Relaxed surfaces of Pt5PbSi (P4/mmm)

Miller indices refer to the conventional cell with roughly a = 4.0 Å, c = 7.2 Å. A slab's termination, or an adsorbate's site, needn't be the most stable one. Unless it was free, the lattice is the bulk crystal's, which may come from another functional.

A (001) slab (1 Pb, 5 Pt and 1 Si atoms), relaxed in RPBE with the first 3 atoms held:
7
Lattice="4.0522 0 0 0 4.0522 0 0 0 19.5218" pbc="T T F"
Pt 2.026 0 5.997
Pt 0 2.026 5.997
Si 0 0 7.396
Pt 2.026 0 8.88
Pt 0 2.026 8.88
Pt 0 0 10.892
Pb 2.026 2.026 11.33

A (001) slab with O added as an adsorbate (1 O, 2 Pb, 10 Pt and 2 Si atoms), relaxed in RPBE with the first 8 atoms held:
15
Lattice="4.0522 4.0522 0 -4.0522 4.0522 0 0 0 19.5218" pbc="T T F"
Pb -2.026 2.026 5.73
Pb 2.026 2.026 5.73
Pt 0 0 6.168
Pt 0 4.052 6.168
Pt 0 2.026 8.19
Pt -2.026 4.052 8.19
Pt 2.026 4.052 8.19
Pt 0 6.078 8.19
Si -0.018 0.041 9.7
Si -0.018 4.012 9.7
Pt 0.807 6.078 10.798
Pt 2.032 3.415 10.894
Pt -2.02 4.689 10.894
Pt -0.576 2.026 11.166
O 1.262 2.026 12.272

A (001) slab (2 Pb, 10 Pt and 2 Si atoms), relaxed in RPBE with the first 8 atoms held:
14
Lattice="4.0522 4.0522 0 -4.0522 4.0522 0 0 0 19.5218" pbc="T T F"
Pb -2.026 2.026 5.73
Pb 2.026 2.026 5.73
Pt 0 0 6.168
Pt 0 4.052 6.168
Pt 0 2.026 8.19
Pt -2.026 4.052 8.19
Pt 2.026 4.052 8.19
Pt 0 6.078 8.19
Si -4.051 4.052 9.708
Si 0.002 4.052 9.708
Pt -0.591 2.026 10.968
Pt 2.028 3.46 10.968
Pt -2.024 4.645 10.968
Pt 0.593 6.078 10.969
